Relaxed crystal structures

La3Pd3Ge (Imm2), relaxed in r2SCAN:
{"group": "Imm2", "cell": {"a": 4.19, "b": 4.349, "c": 19.058}, "sites": [["La", "2a", 0, 0, 0], ["La", "2a", 0, 0, 0.3626], ["La", "2b", 0, 0.5, 0.1797], ["Pd", "2a", 0, 0, 0.5383], ["Pd", "2a", 0, 0, 0.8368], ["Pd", "2b", 0, 0.5, 0.7479], ["Ge", "2b", 0, 0.5, 0.6175]]}

Ta2Nb6Ge (R-3), relaxed in r2SCAN:
{"group": "R-3", "cell": {"a": 8.057, "c": 8.498}, "sites": [["Ge", "3a", 0, 0, 0], ["Ta", "6c", 0, 0, 0.3309], ["Nb", "18f", 0.3356, -0.0007, 0.1164]]}

Ti6Mo2Ge (R-3), relaxed in r2SCAN:
{"group": "R-3", "cell": {"a": 7.687, "c": 8.595}, "sites": [["Ge", "3a", 0, 0, 0], ["Mo", "6c", 0, 0, 0.3375], ["Ti", "18f", 0.3422, 0, 0.0993]]}

V8WGe (R-3m), relaxed in r2SCAN:
{"group": "R-3m", "cell": {"a": 4.228, "c": 26.578}, "sites": [["Ge", "3a", 0, 0, 0], ["V", "6c", 0, 0, 0.0983], ["V", "6c", 0, 0, 0.1997], ["V", "6c", 0, 0, 0.2965], ["V", "6c", 0, 0, 0.3977], ["W", "3b", 0, 0, 0.5]]}

V8WGe (R-3m), no spin, relaxed in r2SCAN:
{"group": "R-3m", "cell": {"a": 4.209, "c": 26.433}, "sites": [["Ge", "3a", 0, 0, 0], ["V", "6c", 0, 0, 0.0981], ["V", "6c", 0, 0, 0.2005], ["V", "6c", 0, 0, 0.296], ["V", "6c", 0, 0, 0.3966], ["W", "3b", 0, 0, 0.5]]}

Ta3Ru4Ge (Im-3m), relaxed in PBEsol:
{"group": "Im-3m", "cell": {"a": 6.213}, "sites": [["Ge", "2a", 0, 0, 0], ["Ta", "6b", 0, 0.5, 0.5], ["Ru", "8c", 0.25, 0.25, 0.25]]}

V8WGe (I41/a), relaxed in r2SCAN:
{"group": "I4_1/a", "origin": 1, "cell": {"a": 9.485, "c": 6.033}, "sites": [["Ge", "4a", 0, 0, 0], ["W", "4b", 0, 0, 0.5], ["V", "16f", 0.2017, 0.1034, 0.2522], ["V", "16f", 0.2063, 0.0986, 0.7465]]}

V8WGe (P2/m), relaxed in r2SCAN:
{"group": "P2/m", "cell": {"a": 4.941, "b": 4.267, "c": 6.587, "beta": 101.79}, "sites": [["Ge", "1a", 0, 0, 0], ["W", "1h", 0.5, 0.5, 0.5], ["V", "2n", 0.313, 0.5, 0.0977], ["V", "2m", 0.5949, 0, 0.1991], ["V", "2n", 0.8942, 0.5, 0.2943], ["V", "2m", 0.1973, 0, 0.4036]]}

V7W2Ge (Cmmm), relaxed in r2SCAN:
{"group": "Cmmm", "cell": {"a": 15.085, "b": 4.317, "c": 4.266}, "sites": [["Ge", "2a", 0, 0, 0], ["V", "2c", 0.5, 0, 0.5], ["V", "4g", 0.3998, 0, 0], ["V", "4h", 0.1003, 0, 0.5], ["V", "4g", 0.1994, 0, 0], ["W", "4h", 0.3013, 0, 0.5]]}

V8MoGe (P2/m), relaxed in r2SCAN:
{"group": "P2/m", "cell": {"a": 4.951, "b": 4.266, "c": 6.567, "beta": 102.14}, "sites": [["Ge", "1a", 0, 0, 0], ["Mo", "1h", 0.5, 0.5, 0.5], ["V", "2n", 0.3125, 0.5, 0.1006], ["V", "2m", 0.5956, 0, 0.1964], ["V", "2n", 0.8912, 0.5, 0.2952], ["V", "2m", 0.1983, 0, 0.4052]]}

V8WGe (C2/m), relaxed in r2SCAN:
{"group": "C2/m", "cell": {"a": 15.11, "b": 4.23, "c": 9.033, "beta": 109.4}, "sites": [["Ge", "4i", 0.1251, 0, 0.8779], ["W", "4i", 0.6248, 0, 0.376], ["V", "4i", 0.3273, 0, 0.8833], ["V", "4i", 0.5223, 0, 0.8796], ["V", "4i", 0.7276, 0, 0.8664], ["V", "4i", 0.9253, 0, 0.8733], ["V", "4i", 0.0245, 0, 0.3786], ["V", "4i", 0.224, 0, 0.3722], ["V", "4i", 0.4241, 0, 0.3709], ["V", "4i", 0.822, 0, 0.3692]]}

V8ReGe (P2/m), relaxed in PBEsol:
{"group": "P2/m", "cell": {"a": 4.913, "b": 4.224, "c": 6.483, "beta": 102.21}, "sites": [["Ge", "1a", 0, 0, 0], ["Re", "1h", 0.5, 0.5, 0.5], ["V", "2n", 0.3115, 0.5, 0.1034], ["V", "2m", 0.5943, 0, 0.1981], ["V", "2n", 0.8936, 0.5, 0.2961], ["V", "2m", 0.1989, 0, 0.4054]]}

Nb2V3Ge (R-3m), relaxed in PBEsol:
{"group": "R-3m", "cell": {"a": 4.882, "c": 12.772}, "sites": [["Ge", "3a", 0, 0, 0], ["Nb", "6c", 0, 0, 0.3748], ["V", "9d", 0.5, 0, 0.5]]}

V8WGe (C2/m), relaxed in r2SCAN:
{"group": "C2/m", "cell": {"a": 9.031, "b": 4.239, "c": 7.39, "beta": 105.84}, "sites": [["Ge", "2a", 0, 0, 0], ["W", "2d", 0.5, 0, 0.5], ["V", "4i", 0.306, 0, 0.0973], ["V", "4i", 0.6065, 0, 0.2044], ["V", "4i", 0.8989, 0, 0.3015], ["V", "4i", 0.2042, 0, 0.3968]]}

La2Rh3Ge (R-3m), relaxed in PBEsol:
{"group": "R-3m", "cell": {"a": 5.65, "c": 11.967}, "sites": [["Ge", "3a", 0, 0, 0], ["La", "6c", 0, 0, 0.3701], ["Rh", "9d", 0.5, 0, 0.5]]}

La2Ru3Ge (R-3m), relaxed in PBEsol:
{"group": "R-3m", "cell": {"a": 5.616, "c": 12.047}, "sites": [["Ge", "3a", 0, 0, 0], ["La", "6c", 0, 0, 0.3698], ["Ru", "9d", 0.5, 0, 0.5]]}

La2Ru2RhGe (C2/m), relaxed in r2SCAN:
{"group": "C2/m", "cell": {"a": 8.648, "b": 5.693, "c": 5.189, "beta": 117.34}, "sites": [["Ge", "2a", 0, 0, 0], ["La", "4i", 0.3704, 0, 0.641], ["Rh", "2c", 0, 0, 0.5], ["Ru", "4e", 0.25, 0.25, 0]]}

V8WGe (Amm2), relaxed in r2SCAN:
{"group": "Amm2", "cell": {"a": 4.268, "b": 4.257, "c": 15.054}, "sites": [["Ge", "2a", 0, 0, 0], ["V", "2a", 0, 0, 0.2004], ["V", "2a", 0, 0, 0.3992], ["V", "2a", 0, 0, 0.6028], ["V", "2a", 0, 0, 0.7994], ["V", "2b", 0.5, 0, 0.102], ["W", "2b", 0.5, 0, 0.2997], ["V", "2b", 0.5, 0, 0.501], ["V", "2b", 0.5, 0, 0.7011], ["V", "2b", 0.5, 0, 0.8983]]}

TaNb8Ge (R-3m), relaxed in r2SCAN:
{"group": "R-3m", "cell": {"a": 4.658, "c": 28.267}, "sites": [["Ge", "3a", 0, 0, 0], ["Nb", "6c", 0, 0, 0.0989], ["Nb", "6c", 0, 0, 0.2001], ["Nb", "6c", 0, 0, 0.2975], ["Nb", "6c", 0, 0, 0.3973], ["Ta", "3b", 0, 0, 0.5]]}

Nb6VGe (Pm-3), relaxed in r2SCAN:
{"group": "Pm-3", "cell": {"a": 5.157}, "sites": [["Ge", "1a", 0, 0, 0], ["V", "1b", 0.5, 0.5, 0.5], ["Nb", "6f", 0.2561, 0, 0.5]]}
